Relaxed crystal structures

Mn3CrSe6 (R-3), relaxed in r2SCAN:
{"group": "R-3", "cell": {"a": 6.379, "c": 18.07}, "sites": [["Cr", "3a", 0, 0, 0], ["Mn", "6c", 0, 0, 0.3281], ["Mn", "3b", 0, 0, 0.5], ["Se", "18f", 0.0055, 0.3325, 0.5882]]}

KMn4Se8 (R-3m), relaxed in r2SCAN:
{"group": "R-3m", "cell": {"a": 7.193, "c": 24.637}, "sites": [["K", "3a", 0, 0, 0], ["Mn", "3b", 0, 0, 0.5], ["Mn", "9d", 0.5, 0, 0.5], ["Se", "6c", 0, 0, 0.2233], ["Se", "18h", 0.169, 0.831, 0.557]]}

CdMn4Se8 (F-43m), relaxed in r2SCAN:
{"group": "F-43m", "cell": {"a": 10.637}, "sites": [["Cd", "4a", 0, 0, 0], ["Mn", "16e", 0.3811, 0.3811, 0.3811], ["Se", "16e", 0.1397, 0.1397, 0.1397], ["Se", "16e", 0.6176, 0.6176, 0.6176]]}
